Relaxed structures from a DFT study of one HF molecule in fluorosilicate glass (SiOF) with 7% F (modelled as Si36F8O68)

They can include metastable forms, forms that only their symmetry keeps from distorting, and reference structures, such as a clean host or a free molecule. Many lattices were held, and may come from another functional. Learned potentials proposed many of the starting structures, and made any amorphous part.

A cell of the film with one added HF (9 F, 1 H, 68 O and 36 Si atoms), relaxed in r2SCAN+rVV10:
114
Lattice="11.8931 -0.1358 -0.2051 -0.1372 11.8298 0.1637 -0.206 0.1629 12.0272" pbc="T T T"
F 10.081 0.362 0.037
O 5.891 3.316 0.033
O 11.095 3.779 0.195
F 3.351 -0.015 0.632
Si 0.638 3.224 0.665
O 0.453 1.629 0.83
O 7.157 8.012 0.872
O 6.115 5.616 1.298
O 2.348 7.06 1.321
Si 5.584 4.089 1.417
O 3.993 4.053 1.754
O 1.31 3.898 1.95
Si 6.577 7.002 1.987
Si 3.378 11.461 2.322
O 4.266 10.119 2.438
O 6.404 3.345 2.59
O 5.272 7.682 2.641
Si 2.699 4.102 2.742
F 9.898 2.157 2.825
O 4.223 0.892 2.885
Si 2.079 6.986 2.913
O 1.93 11.197 2.952
O 11.649 0.33 3.081
O 7.707 6.744 3.115
O 0.5 7.175 3.204
Si 4.383 8.798 3.373
O 2.615 5.555 3.451
O -0.154 9.709 3.543
O 2.912 8.175 3.643
O 2.763 2.907 3.83
Si 0.605 11.089 3.85
Si 10.574 1.203 3.888
Si 11.565 8.081 3.922
O 10.006 7.702 3.959
Si 3.856 1.772 4.205
Si 6.549 3.022 4.154
O 7.6 1.84 4.381
Si 8.494 7.356 4.395
O 9.512 0.195 4.59
O 5.144 2.54 4.768
O 5.072 9.202 4.776
O 6.86 11.116 4.838
O 7.024 4.336 4.942
O 7.722 8.681 4.888
O 11.277 2.11 5.001
Si 8 0.472 5.105
O 3.329 0.774 5.335
Si 6.512 9.625 5.351
O 0.969 11.23 5.43
O 8.55 6.313 5.63
O 0.367 8.195 5.579
F 9.46 3.924 5.766
Si 8.155 4.8 5.981
Si 2.068 0.302 6.218
O 0.608 4.133 6.52
Si 0.085 2.602 6.601
F 5.917 7.006 6.637
O 7.928 0.626 6.71
O 1.34 1.609 6.803
F 6.403 9.668 6.931
Si 0.235 8.111 7.169
H 5.41 7.252 7.402
O 10.744 8.711 7.392
O 7.697 4.484 7.485
O 2.696 5.462 7.509
Si 1.087 5.184 7.632
O 0.248 6.553 7.564
O 2.494 11.258 7.596
O 10.997 2.295 7.658
F 11.301 11.197 7.775
O 1.475 8.829 7.918
Si 8.22 0.04 8.178
O 5.161 4.65 8.22
O 8.883 10.452 8.219
Si 10.41 9.979 8.321
Si 3.862 5.495 8.634
Si 2.303 10.044 8.611
Si 6.691 4.55 8.736
F 9.363 6.778 8.714
O 4.371 7.031 8.832
O 9.104 1.103 9.002
O 3.767 9.517 9.029
Si 10.398 2.054 9.118
O 0.838 4.534 9.1
O 6.729 11.663 9.193
O 7.1 5.86 9.617
O 6.812 3.236 9.668
O 9.962 3.465 9.786
O 10.862 9.71 9.845
Si 4.228 8.253 9.906
O 1.517 10.504 9.947
O 3.25 4.952 10.038
Si 8.489 6.599 10.019
O 11.424 1.293 10.129
Si 1.684 4.806 10.448
O 8.202 8.062 10.618
O 5.633 8.492 10.61
Si 6.399 11.633 10.776
Si 0.321 10.05 10.93
F 4.848 11.366 10.921
O 3.132 7.903 11.03
O 9.318 5.684 11.056
O 1.167 6.177 11.135
Si 6.914 2.812 11.236
Si 9.626 4.104 11.24
O 6.861 1.202 11.335
O 1.452 3.586 11.449
Si 6.994 8.792 11.415
O 7.193 10.398 11.473
Si 11.394 0.667 11.626
O 0.692 8.686 11.699
O 8.316 3.364 11.842
Si 1.781 7.507 11.812
O 0.053 11.186 12.039

A cell of the film with one added HF (9 F, 1 H, 68 O and 36 Si atoms), relaxed in r2SCAN+rVV10:
114
Lattice="11.8931 -0.1358 -0.2051 -0.1372 11.8298 0.1637 -0.206 0.1629 12.0272" pbc="T T T"
F 10.073 0.407 0.014
O 5.898 3.289 0.052
O 11.112 3.775 0.179
Si 0.654 3.222 0.659
O 0.461 1.622 0.812
F 3.129 11.756 0.787
O 7.146 8.015 0.866
H 8.822 0.029 1.254
O 6.112 5.606 1.277
O 2.338 7.034 1.336
Si 5.586 4.08 1.425
O 3.996 4.04 1.761
O 1.312 3.876 1.959
Si 6.575 6.99 1.968
F 8.185 11.61 2.173
Si 3.33 11.415 2.312
O 4.238 10.085 2.417
O 6.409 3.36 2.612
O 5.273 7.654 2.644
F 9.89 2.128 2.812
Si 2.702 4.082 2.751
O 4.174 0.856 2.857
Si 2.079 6.962 2.927
O 1.896 11.133 2.97
O 11.625 0.303 3.084
O 7.718 6.714 3.084
O 0.502 7.154 3.216
Si 4.38 8.776 3.362
O 11.686 9.542 3.373
O 2.616 5.531 3.466
O 2.919 8.145 3.658
O 2.771 2.888 3.838
Si 10.564 1.195 3.895
Si 0.568 11.055 3.868
O 10.02 7.608 4.011
Si 11.565 8.041 3.95
Si 3.842 1.727 4.191
Si 6.543 3.006 4.17
O 7.641 1.872 4.411
Si 8.474 7.353 4.368
O 9.534 0.208 4.669
O 5.15 2.46 4.754
O 7.731 8.724 4.767
O 5.084 9.193 4.756
O 6.839 11.155 4.873
O 11.284 2.143 4.967
O 6.96 4.324 4.992
Si 8.008 0.491 5.127
O 3.303 0.731 5.318
Si 6.528 9.639 5.305
O 0.93 11.213 5.447
O 0.398 8.164 5.592
F 9.463 4.027 5.695
O 8.387 6.371 5.657
Si 8.122 4.821 5.982
Si 2.042 0.291 6.218
O 0.607 4.148 6.523
Si 0.082 2.618 6.579
O 7.909 0.641 6.733
O 1.33 1.616 6.782
F 6.46 9.53 6.884
Si 0.245 8.108 7.183
O 10.749 8.725 7.364
O 7.737 4.492 7.505
O 2.701 5.481 7.505
O 10.979 2.296 7.628
Si 1.098 5.19 7.642
O 0.242 6.553 7.598
O 2.462 11.268 7.612
F 11.299 11.205 7.807
O 1.473 8.832 7.943
Si 8.217 0.039 8.188
O 5.206 4.745 8.153
O 8.88 10.451 8.217
Si 10.407 9.972 8.318
Si 3.88 5.532 8.623
Si 2.293 10.055 8.633
Si 6.703 4.581 8.738
F 9.359 6.827 8.698
O 4.306 7.049 8.917
O 9.109 1.097 9.012
Si 10.402 2.054 9.097
O 0.86 4.52 9.104
O 3.76 9.56 9.062
O 6.73 11.655 9.207
O 7.133 5.869 9.638
O 6.774 3.259 9.666
O 9.974 3.463 9.77
O 10.851 9.666 9.839
Si 4.236 8.293 9.933
O 3.301 4.866 9.997
Si 8.517 6.624 10.02
O 1.492 10.511 9.964
O 11.435 1.292 10.107
Si 1.74 4.788 10.434
O 8.232 8.076 10.642
O 5.667 8.55 10.586
Si 6.427 11.643 10.795
Si 0.301 10.022 10.933
O 9.379 5.706 11.028
F 4.878 11.397 10.984
O 1.271 6.19 11.093
O 3.182 8.003 11.123
Si 6.923 2.831 11.229
Si 9.65 4.121 11.218
O 6.929 1.218 11.327
Si 7.014 8.812 11.418
O 1.48 3.591 11.458
O 7.24 10.418 11.489
Si 11.408 0.67 11.601
O 0.687 8.667 11.708
O 8.322 3.409 11.818
Si 1.819 7.52 11.824
O -0.003 11.163 12.036

A cell of the film with one added HF (9 F, 1 H, 68 O and 36 Si atoms), relaxed in r2SCAN+rVV10:
114
Lattice="11.8931 -0.1358 -0.2051 -0.1372 11.8298 0.1637 -0.206 0.1629 12.0272" pbc="T T T"
F 10.079 0.418 -0.022
O 5.892 3.322 0.032
O 11.106 3.805 0.161
Si 0.646 3.244 0.64
O 0.457 1.648 0.794
O 7.155 8.046 0.848
F 3.153 11.792 0.757
O 6.108 5.639 1.253
O 2.343 7.049 1.296
Si 5.581 4.113 1.405
O 3.993 4.075 1.747
O 1.308 3.904 1.938
Si 6.57 7.022 1.944
Si 3.34 11.461 2.285
O 4.262 10.138 2.402
O 6.409 3.398 2.593
O 5.268 7.694 2.611
Si 2.695 4.119 2.732
O 4.174 0.913 2.824
F 9.885 2.131 2.751
Si 2.073 6.998 2.885
O 1.907 11.158 2.933
O 11.666 0.349 3.09
O 7.706 6.748 3.067
O 0.494 7.194 3.169
Si 4.375 8.816 3.331
O 11.681 9.578 3.338
O 2.607 5.572 3.44
O 2.908 8.192 3.606
O 2.769 2.933 3.828
Si 0.588 11.076 3.847
Si 10.561 1.222 3.853
Si 11.561 8.076 3.913
O 10.012 7.646 3.981
Si 3.838 1.767 4.172
Si 6.538 3.047 4.151
Si 8.466 7.401 4.342
O 7.639 1.913 4.394
O 9.498 0.208 4.555
O 5.148 2.5 4.737
O 7.729 8.784 4.722
O 5.076 9.214 4.734
O 6.814 11.201 4.825
O 11.209 2.182 4.957
O 6.957 4.365 4.974
Si 8.001 0.52 5.093
O 3.298 0.743 5.267
Si 6.517 9.682 5.271
O 0.962 11.19 5.424
O 8.361 6.434 5.641
O 0.394 8.184 5.553
F 9.466 4.107 5.68
Si 8.115 4.88 5.961
Si 2.054 0.303 6.188
Si 0.065 2.633 6.548
O 0.618 4.155 6.486
O 7.944 0.646 6.698
O 1.285 1.605 6.715
F 6.467 9.583 6.85
Si 0.257 8.124 7.146
O 10.762 8.736 7.343
O 7.721 4.541 7.481
O 2.708 5.498 7.479
O 10.978 2.335 7.612
Si 1.102 5.198 7.606
O 0.255 6.566 7.552
O 2.479 11.287 7.583
F 3.952 2.348 7.765
H 4.533 3.091 7.783
F 11.306 11.221 7.771
O 1.49 8.846 7.9
O 5.188 4.713 8.147
Si 8.236 0.051 8.163
O 8.893 10.461 8.195
Si 10.423 9.987 8.294
Si 3.869 5.556 8.609
Si 2.308 10.07 8.595
Si 6.713 4.614 8.731
F 9.349 6.843 8.677
O 4.354 7.055 8.877
O 9.119 1.116 8.983
O 3.774 9.56 9.016
Si 10.409 2.079 9.082
O 0.858 4.54 9.071
O 6.744 11.671 9.174
O 6.782 3.292 9.648
O 7.112 5.914 9.614
O 9.962 3.485 9.754
O 10.867 9.691 9.814
Si 4.246 8.302 9.897
O 1.512 10.518 9.93
O 3.29 4.913 9.987
Si 8.509 6.654 10.003
O 11.449 1.326 10.085
Si 1.723 4.81 10.409
O 8.231 8.107 10.62
O 5.665 8.557 10.573
Si 6.417 11.666 10.757
Si 0.318 10.054 10.907
F 4.867 11.407 10.923
O 9.356 5.723 11.009
O 1.24 6.212 11.06
O 3.175 7.993 11.065
Si 6.915 2.851 11.214
Si 9.64 4.139 11.203
O 6.891 1.243 11.294
O 1.472 3.619 11.439
Si 7.011 8.84 11.397
O 7.219 10.445 11.471
Si 11.398 0.694 11.58
O 0.697 8.697 11.686
O 8.313 3.429 11.804
Si 1.812 7.536 11.785
O 0.026 11.2 12.003

A cell of the film with one added HF (9 F, 1 H, 68 O and 36 Si atoms), relaxed in r2SCAN+rVV10:
114
Lattice="11.8931 -0.1358 -0.2051 -0.1372 11.8298 0.1637 -0.206 0.1629 12.0272" pbc="T T T"
F 10.047 0.325 0.04
O 5.842 3.298 0.026
O 11.06 3.743 0.167
Si 0.603 3.189 0.647
O 0.421 1.594 0.82
F 3.231 11.736 0.81
O 7.081 8.023 0.904
O 6.052 5.601 1.273
O 2.276 6.994 1.35
Si 5.543 4.069 1.412
O 3.958 4.005 1.766
O 1.266 3.867 1.935
Si 6.534 6.966 1.993
Si 3.375 11.405 2.342
O 4.229 10.047 2.497
O 6.394 3.341 2.575
Si 2.651 4.042 2.74
O 5.249 7.616 2.71
O 4.239 0.837 2.891
F 9.847 2.124 2.88
Si 2.031 6.915 2.942
O 1.909 11.204 2.955
O 11.585 0.267 3.071
O 7.704 6.653 3.07
O 0.453 7.102 3.232
Si 4.34 8.723 3.432
O 2.57 5.481 3.474
O -0.136 9.662 3.527
O 2.866 8.101 3.674
O 2.696 2.815 3.796
Si 0.582 11.061 3.844
Si 10.547 1.154 3.912
O 9.968 7.708 3.931
Si 11.537 8.047 3.921
Si 6.524 2.937 4.12
Si 3.829 1.727 4.193
O 7.469 1.661 4.285
Si 8.481 7.258 4.358
O 9.486 0.163 4.64
O 5.083 2.569 4.736
O 5.01 9.133 4.841
O 7.64 8.51 4.911
O 6.872 10.961 4.927
O 11.303 2.048 4.999
O 7.103 4.17 4.959
Si 7.952 0.383 5.114
O 3.337 0.724 5.336
Si 6.471 9.479 5.413
O 0.943 11.224 5.424
O 8.63 6.184 5.559
O 0.329 8.166 5.581
F 9.505 3.787 5.849
F 5.552 6.412 5.851
Si 8.217 4.697 5.975
Si 2.063 0.272 6.215
O 0.596 4.11 6.516
H 5.359 5.723 6.469
Si 0.1 2.569 6.598
O 7.86 0.633 6.709
O 1.371 1.599 6.801
F 6.385 9.436 6.992
Si 0.208 8.085 7.171
O 10.725 8.704 7.382
O 7.715 4.516 7.49
O 2.669 5.477 7.499
Si 1.064 5.17 7.628
O 0.201 6.524 7.564
O 2.46 11.221 7.598
O 11.016 2.24 7.656
F 11.296 11.18 7.793
O 1.454 8.791 7.919
O 5.193 4.819 8.057
Si 8.19 0.031 8.165
O 8.866 10.453 8.179
Si 10.388 9.965 8.315
Si 3.832 5.51 8.631
Si 2.267 10.012 8.62
Si 6.679 4.607 8.713
F 9.301 6.868 8.699
O 9.073 1.099 8.981
O 4.232 7.007 9.004
Si 10.389 2.02 9.105
O 0.832 4.509 9.094
O 3.729 9.52 9.066
O 6.714 11.624 9.193
O 6.677 3.279 9.628
O 7.096 5.879 9.634
O 9.957 3.442 9.748
O 10.807 9.677 9.846
O 1.457 10.467 9.944
O 3.292 4.74 9.959
Si 8.482 6.633 10.03
Si 4.203 8.285 9.978
O 11.39 1.246 10.13
Si 1.729 4.736 10.42
O 5.65 8.53 10.591
O 8.202 8.065 10.697
Si 6.389 11.63 10.776
Si 0.272 9.996 10.932
F 4.838 11.37 10.932
O 9.36 5.69 10.998
O 1.329 6.164 11.064
Si 6.856 2.835 11.191
Si 9.613 4.102 11.19
O 3.173 8.042 11.198
O 6.85 1.226 11.282
O 1.429 3.553 11.444
Si 6.975 8.809 11.451
O 7.183 10.417 11.511
Si 11.36 0.62 11.628
O 0.64 8.617 11.68
O 8.262 3.412 11.76
Si 1.799 7.501 11.836
O 0.01 11.134 12.045

A cell of the film with one added HF (9 F, 1 H, 68 O and 36 Si atoms), relaxed in r2SCAN+rVV10:
114
Lattice="12.0532 0.0236 -0.2607 0.0233 12.0602 -0.1696 -0.2632 -0.1715 11.6149" pbc="T T T"
O 3.302 9.912 -0.176
O 5.791 3.596 -0.105
Si 4.081 11.336 -0.042
O 10.813 2.611 0.051
O 3.278 7.327 0.093
O 8.945 0.792 0.418
O 10.931 8.586 0.459
O 5.594 11.184 0.52
O 7.079 7.301 0.695
O 3.547 2.651 0.991
Si 4.781 3.702 1.137
H 2.145 9.645 1.064
O 3.136 0.1 1.157
Si 9.851 1.908 1.16
O 4.205 5.182 1.251
Si 3.433 6.567 1.51
O 8.814 2.944 1.837
F 1.571 9.375 1.774
Si 2.97 1.488 1.962
Si 10.672 8.437 2.039
O 8.306 5.484 2.102
O 1.957 6.358 2.098
Si 7.853 7.034 2.089
Si 6.088 11.246 2.053
F 7.431 10.432 2.182
O 10.828 1.271 2.258
O 1.42 1.699 2.295
O 9.142 7.975 2.267
O 5.602 3.276 2.479
O 4.321 7.38 2.596
O 6.324 0.708 2.681
O 11.647 7.301 2.652
O 10.911 9.89 2.7
Si 8.868 4.194 2.858
O 4.906 10.569 2.909
Si 0.193 1.353 3.284
O 3.887 1.49 3.324
O 10.405 4.399 3.287
O 6.841 7.272 3.323
Si 5.463 1.914 3.354
Si 0.99 6.607 3.361
O 0.441 11.954 3.762
Si 5.329 7.336 3.866
Si 11.509 10.751 3.922
O 0.774 5.135 4
O 8.007 3.889 4.197
Si 11.688 4.126 4.216
Si 4.368 10.092 4.346
O 0.103 2.56 4.365
O 2.776 9.89 4.385
O 1.685 7.524 4.498
O 5.095 8.694 4.716
O 10.271 11.417 4.717
O 6.097 2.181 4.819
O 5.035 6.107 4.891
O 8.683 1.476 5.007
O 0.277 9.728 5.143
Si 7.605 2.67 5.161
Si 1.701 8.984 5.193
O 4.732 11.225 5.432
F 7.478 10.166 5.456
Si 9.654 0.488 5.842
O 11.353 4.462 5.768
F 11.255 7.061 5.922
F 10.813 1.346 6.489
Si 4.721 5.903 6.466
F 7.632 3.142 6.667
O 3.59 4.737 6.654
Si 11.728 5.746 6.671
O 2.101 8.84 6.756
Si 7.698 10.741 6.918
O 8.865 11.846 6.87
Si 4.803 11.219 7.04
O 4.144 7.243 7.142
O 1.264 5.867 7.178
O 6.049 5.492 7.273
O 6.354 11.472 7.431
Si 2.388 4.849 7.725
Si 3.368 8.529 7.704
O 4.371 9.796 7.666
O 3.835 0.334 7.771
O 8.108 9.51 7.873
O 1.661 3.452 8.069
O 11.002 5.628 8.083
O 8.383 5.669 8.362
Si 6.839 5.297 8.66
F 3.019 5.401 9.077
Si 9.79 5.517 9.126
Si 3.586 0.936 9.244
O 11.694 2.386 9.221
O 6.661 3.782 9.19
O 2.916 8.27 9.237
O 4.489 2.264 9.413
Si 1.205 2.678 9.415
Si 8.478 9.642 9.449
O 2.034 1.306 9.485
O 9.269 1.467 9.606
O 10.041 9.289 9.674
O 9.79 4.085 9.84
O 6.332 6.293 9.832
O 8.118 11.158 9.855
Si 10.338 2.595 10.064
Si 5.884 2.717 10.106
O 3.984 11.849 10.136
O 9.998 6.675 10.233
O 6.762 1.38 10.343
F 0.184 7.982 10.318
O 7.648 8.579 10.31
Si 8.183 0.629 10.485
Si 10.727 8.091 10.521
F 1.544 3.61 10.655
Si 3.504 8.331 10.736
O 5.11 8.388 10.71
Si 6.494 7.575 10.796

A cell of the film with one added HF (9 F, 1 H, 68 O and 36 Si atoms), relaxed in r2SCAN+rVV10:
114
Lattice="12.0532 0.0236 -0.2607 0.0233 12.0602 -0.1696 -0.2632 -0.1715 11.6149" pbc="T T T"
O 5.662 3.737 -0.167
Si 4.074 11.289 -0.064
O 10.842 2.644 0.116
O 3.221 7.308 0.055
O 8.895 0.887 0.45
O 11.089 8.425 0.475
O 5.581 11.074 0.515
O 7.092 7.176 0.654
O 3.529 2.55 0.91
Si 4.668 3.698 1.094
O 3.133 0.002 1.183
Si 9.86 1.941 1.204
O 3.958 5.111 1.285
Si 3.341 6.576 1.482
Si 2.94 1.42 1.915
O 8.855 2.995 1.903
Si 10.673 8.4 2.035
Si 6.08 11.25 2.033
O 1.848 6.535 2.073
Si 7.852 7.038 2.076
O 1.391 1.652 2.244
O 8.373 5.523 2.227
O 9.11 8.042 2.172
F 7.451 10.49 2.204
O 10.804 1.262 2.307
O 5.532 3.294 2.419
O 4.303 7.341 2.54
O 6.272 0.742 2.58
O 10.987 9.867 2.637
O 11.552 7.26 2.773
O 4.936 10.594 2.95
Si 8.892 4.205 2.965
Si 0.197 1.331 3.278
O 3.838 1.488 3.289
Si 5.408 1.925 3.287
O 6.818 7.334 3.277
Si 0.94 6.601 3.395
O 10.408 4.389 3.462
Si 5.302 7.321 3.815
O 0.444 11.933 3.765
Si 11.504 10.734 3.9
O 0.819 5.09 3.95
O 7.979 3.862 4.259
Si 11.762 4.096 4.271
O 2.723 9.844 4.254
Si 4.322 10.067 4.33
O 0.162 2.533 4.368
O 1.639 7.496 4.545
O 10.224 11.37 4.648
O 5.024 8.655 4.689
O 6.031 2.163 4.759
O 5.043 6.07 4.824
O 8.587 1.392 4.99
O 0.259 9.72 5.145
Si 7.534 2.608 5.159
Si 1.691 8.984 5.176
O 4.624 11.145 5.483
F 7.483 9.977 5.562
Si 9.604 0.427 5.794
O 11.557 4.444 5.841
F 11.366 7.038 6.016
F 10.763 1.312 6.405
Si 4.769 5.885 6.409
F 7.523 3.015 6.684
O 3.674 4.692 6.655
O 2.168 8.9 6.715
Si 11.883 5.732 6.754
O 8.877 11.759 6.847
Si 7.698 10.672 6.971
O 4.161 7.22 7.065
Si 4.785 11.169 7.083
O 6.136 5.541 7.183
O 1.412 5.901 7.276
O 6.351 11.443 7.405
Si 3.395 8.487 7.682
O 3.827 0.288 7.818
Si 2.512 4.822 7.771
O 4.414 9.745 7.753
O 8.11 9.515 8.023
O 1.708 3.464 8.1
O 8.51 5.507 8.205
O 11.147 5.585 8.16
Si 6.941 5.32 8.558
F 3.219 5.31 9.11
Si 9.848 5.533 9.098
O 11.686 2.457 9.241
O 6.625 3.86 9.166
O 2.904 8.141 9.179
Si 3.583 0.963 9.262
O 4.464 2.318 9.341
Si 1.21 2.696 9.44
O 2.024 1.315 9.499
Si 8.426 9.773 9.594
O 9.21 1.645 9.65
O 6.596 6.417 9.689
O 10.015 9.499 9.905
O 8.076 11.313 9.858
O 9.88 4.211 9.999
Si 10.362 2.676 10.137
Si 5.818 2.818 10.08
O 9.883 6.842 10.057
F 0.117 8.073 10.156
H 10.895 10.942 10.317
O 4.017 -0.102 10.375
O 6.709 1.506 10.395
Si 8.142 0.779 10.521
Si 10.716 8.144 10.508
O 7.619 8.753 10.517
F 11.278 11.745 10.643
F 1.562 3.633 10.675
Si 3.483 8.285 10.681
O 5.092 8.25 10.677
Si 6.539 7.582 10.791
O 3.058 9.731 11.259

A cell of the film with one added HF (9 F, 1 H, 68 O and 36 Si atoms), relaxed in r2SCAN+rVV10:
114
Lattice="12.0532 0.0236 -0.2607 0.0233 12.0602 -0.1696 -0.2632 -0.1715 11.6149" pbc="T T T"
O 5.728 3.633 -0.144
Si 4.044 11.334 -0.069
O 10.871 2.574 0.077
O 3.231 7.355 0.1
O 8.935 0.83 0.439
O 11.056 8.561 0.452
O 5.549 11.161 0.523
O 7.061 7.253 0.681
O 3.519 2.622 0.959
O 3.067 0.075 1.125
Si 4.731 3.694 1.116
Si 9.873 1.918 1.182
O 4.146 5.175 1.2
Si 3.419 6.569 1.492
O 8.871 2.995 1.845
Si 2.954 1.461 1.941
Si 10.679 8.431 2.011
Si 6.087 11.237 2.034
O 1.928 6.426 2.096
Si 7.846 7.057 2.076
F 7.428 10.41 2.131
O 8.327 5.519 2.159
O 9.134 8.021 2.184
O 10.819 1.265 2.301
O 1.411 1.695 2.321
O 5.595 3.245 2.424
O 4.323 7.346 2.59
O 6.362 0.696 2.651
O 11.596 7.264 2.673
O 10.991 9.87 2.679
Si 8.867 4.214 2.899
O 4.935 10.57 2.935
Si 0.193 1.35 3.312
O 3.91 1.39 3.266
Si 5.457 1.888 3.305
O 6.848 7.339 3.311
O 10.387 4.442 3.39
Si 0.958 6.608 3.358
F 3.125 4.024 3.639
H 2.245 4.362 3.793
O 0.431 11.956 3.807
Si 5.333 7.33 3.857
Si 11.506 10.74 3.938
O 0.8 5.086 3.952
O 7.983 3.864 4.208
O 2.73 9.815 4.244
Si 11.684 4.122 4.268
Si 4.326 10.065 4.325
O 0.1 2.564 4.394
O 1.616 7.488 4.536
O 5.048 8.671 4.718
O 10.227 11.365 4.694
O 6.067 2.153 4.783
O 5.09 6.093 4.879
O 8.653 1.439 4.987
Si 7.568 2.63 5.148
Si 1.699 8.973 5.18
O 0.276 9.726 5.169
F 7.442 10.11 5.488
O 4.595 11.166 5.464
Si 9.618 0.447 5.82
O 11.457 4.506 5.818
F 11.3 7.088 6.059
F 10.796 1.298 6.446
Si 4.774 5.891 6.451
F 7.588 3.076 6.662
O 3.639 4.732 6.669
O 2.179 8.869 6.713
Si 11.815 5.766 6.765
Si 7.656 10.729 6.933
O 8.841 11.815 6.859
O 4.194 7.235 7.12
Si 4.754 11.201 7.064
O 6.114 5.492 7.241
O 1.352 5.911 7.248
O 6.314 11.498 7.389
Si 3.405 8.503 7.703
O 4.399 9.779 7.745
O 3.78 0.313 7.789
Si 2.464 4.855 7.766
O 8.05 9.525 7.93
O 1.678 3.484 8.086
O 11.103 5.576 8.176
O 8.47 5.592 8.301
Si 6.911 5.293 8.623
F 3.135 5.354 9.117
Si 3.584 0.975 9.245
O 11.686 2.416 9.213
O 6.691 3.8 9.189
Si 9.831 5.511 9.155
O 2.898 8.182 9.201
O 4.502 2.303 9.331
Si 1.2 2.716 9.43
O 2.037 1.353 9.515
Si 8.442 9.694 9.499
O 9.255 1.525 9.635
O 10.009 9.356 9.727
O 6.46 6.332 9.772
O 8.095 11.22 9.862
O 9.826 4.125 9.957
Si 10.357 2.616 10.101
Si 5.867 2.753 10.085
O 9.954 6.734 10.205
F 0.149 8.002 10.198
O 4.002 -0.116 10.338
O 6.744 1.423 10.367
O 7.626 8.657 10.402
Si 8.165 0.684 10.507
Si 10.726 8.126 10.494
F 1.504 3.665 10.666
Si 3.474 8.325 10.706
O 5.084 8.313 10.683
Si 6.5 7.576 10.79
O 3.037 9.764 11.293

A cell of the film with one added HF (9 F, 1 H, 68 O and 36 Si atoms), relaxed in r2SCAN+rVV10:
114
Lattice="12.0532 0.0236 -0.2607 0.0233 12.0602 -0.1696 -0.2632 -0.1715 11.6149" pbc="T T T"
O 5.737 3.608 -0.147
Si 4.016 11.333 -0.087
O 10.838 2.581 0.048
O 3.226 7.337 0.069
O 8.918 0.819 0.415
O 11.021 8.574 0.426
O 5.529 11.188 0.492
O 7.043 7.262 0.663
O 3.512 2.626 0.95
O 3.046 0.083 1.105
Si 4.733 3.688 1.107
Si 9.85 1.913 1.156
O 4.157 5.173 1.182
Si 3.416 6.562 1.468
O 8.843 2.982 1.825
Si 2.944 1.465 1.929
Si 10.661 8.432 1.988
Si 6.067 11.237 2.005
O 8.301 5.511 2.124
O 1.926 6.413 2.074
Si 7.829 7.052 2.056
F 7.401 10.398 2.09
O 9.121 8.008 2.174
O 10.808 1.267 2.269
O 1.403 1.703 2.311
O 5.588 3.24 2.419
O 6.354 0.687 2.644
O 11.595 7.269 2.635
O 4.313 7.35 2.565
O 10.966 9.87 2.659
Si 8.846 4.209 2.869
O 4.91 10.564 2.896
Si 0.177 1.352 3.289
O 3.902 1.386 3.253
Si 5.45 1.881 3.297
O 10.371 4.44 3.346
Si 0.951 6.607 3.331
O 6.834 7.328 3.295
F 3.109 4.024 3.619
H 2.229 4.36 3.772
Si 5.318 7.333 3.837
O 0.416 11.954 3.778
O 0.781 5.087 3.929
Si 11.49 10.741 3.914
O 7.971 3.869 4.186
Si 11.66 4.124 4.237
O 2.714 9.822 4.227
Si 4.311 10.07 4.295
O 0.074 2.564 4.373
O 1.607 7.49 4.508
O 5.035 8.679 4.691
O 10.218 11.376 4.675
O 6.063 2.148 4.773
O 5.064 6.101 4.863
O 8.654 1.452 4.978
Si 7.562 2.637 5.134
O 0.259 9.724 5.142
Si 1.683 8.975 5.157
F 7.435 10.124 5.449
O 4.589 11.178 5.426
Si 9.615 0.454 5.808
O 11.421 4.51 5.785
F 11.26 7.092 6.014
F 10.793 1.296 6.441
Si 4.741 5.897 6.433
F 7.584 3.093 6.644
O 3.594 4.75 6.641
Si 11.77 5.773 6.73
O 2.157 8.871 6.693
O 8.834 11.814 6.841
Si 7.645 10.731 6.9
Si 4.744 11.212 7.027
O 4.175 7.245 7.104
O 6.071 5.48 7.231
O 1.304 5.922 7.226
O 6.305 11.503 7.356
Si 2.422 4.87 7.741
Si 3.386 8.516 7.682
O 4.382 9.792 7.706
O 3.776 0.327 7.754
O 8.03 9.52 7.89
O 1.646 3.493 8.062
O 11.047 5.587 8.136
O 8.419 5.616 8.302
Si 6.864 5.287 8.616
F 3.091 5.373 9.091
Si 9.79 5.509 9.133
Si 3.559 0.966 9.218
O 11.664 2.417 9.188
O 6.664 3.786 9.17
O 2.887 8.206 9.185
O 4.476 2.291 9.337
Si 1.177 2.714 9.401
O 2.009 1.347 9.469
Si 8.426 9.671 9.459
O 9.243 1.498 9.607
O 9.994 9.326 9.679
O 6.391 6.311 9.771
O 8.084 11.193 9.846
O 9.783 4.108 9.907
Si 10.329 2.606 10.069
Si 5.852 2.734 10.072
O 9.942 6.71 10.206
F 0.134 7.981 10.19
O 3.951 -0.146 10.299
O 6.73 1.4 10.333
O 7.612 8.622 10.349
Si 8.152 0.661 10.482
Si 10.707 8.11 10.473
F 1.492 3.65 10.644
Si 3.459 8.329 10.694
O 5.07 8.334 10.672
Si 6.472 7.57 10.77
O 3.014 9.753 11.308
